Relaxed crystal structures

LiHgBO3 (C2/c), relaxed in r2SCAN:
{"group": "C2/c", "cell": {"a": 5.275, "b": 9.157, "c": 11.589, "beta": 91.9}, "sites": [["Li", "8f", 0.663, 0.5327, 0.169], ["Hg", "8f", 0.15, 0.36, 0.1139], ["B", "8f", 0.6508, 0.1918, 0.1326], ["O", "8f", 0.3982, 0.1642, 0.102], ["O", "8f", 0.7372, 0.3326, 0.1421], ["O", "8f", 0.8097, 0.0754, 0.1565]]}

Li12Hg5CdSi6O24 (Pm), relaxed in r2SCAN:
{"group": "Pm", "cell": {"a": 7.372, "b": 6.553, "c": 11.52, "beta": 106.45}, "sites": [["Li", "2c", 0.1168, 0.2494, 0.0584], ["Li", "2c", 0.7812, 0.2507, 0.3928], ["Li", "2c", 0.4458, 0.2523, 0.7264], ["Li", "2c", 0.0493, 0.2499, 0.7769], ["Li", "2c", 0.7162, 0.2515, 0.1098], ["Li", "2c", 0.3813, 0.2489, 0.4416], ["Cd", "1a", 0.3806, 0, 0.9373], ["Hg", "1a", 0.0336, 0, 0.2689], ["Hg", "1a", 0.7008, 0, 0.603], ["Hg", "1b", 0.7959, 0.5, 0.8999], ["Hg", "1b", 0.4622, 0.5, 0.231], ["Hg", "1b", 0.1287, 0.5, 0.5656], ["Si", "1a", 0.4541, 0, 0.2305], ["Si", "1a", 0.1198, 0, 0.5666], ["Si", "1a", 0.785, 0, 0.8999], ["Si", "1b", 0.7033, 0.5, 0.6085], ["Si", "1b", 0.3689, 0.5, 0.94], ["Si", "1b", 0.0379, 0.5, 0.2742], ["O", "1a", 0.282, 0, 0.1036], ["O", "1a", 0.9408, 0, 0.443], ["O", "1a", 0.6043, 0, 0.7772], ["O", "1b", 0.928, 0.5, 0.6862], ["O", "1b", 0.5941, 0.5, 0.0191], ["O", "1b", 0.2623, 0.5, 0.3522], ["O", "1a", 0.6972, 0, 0.0151], ["O", "1a", 0.3663, 0, 0.3456], ["O", "1a", 0.0358, 0, 0.6832], ["O", "1b", 0.5766, 0.5, 0.7037], ["O", "1b", 0.2432, 0.5, 0.0364], ["O", "1b", 0.9108, 0.5, 0.3693], ["O", "2c", 0.5938, 0.1979, 0.2373], ["O", "2c", 0.2585, 0.1976, 0.5702], ["O", "2c", 0.924, 0.197, 0.9042], ["O", "2c", 0.6515, 0.302, 0.5175], ["O", "2c", 0.3187, 0.2983, 0.8526], ["O", "2c", 0.9862, 0.302, 0.1831]]}
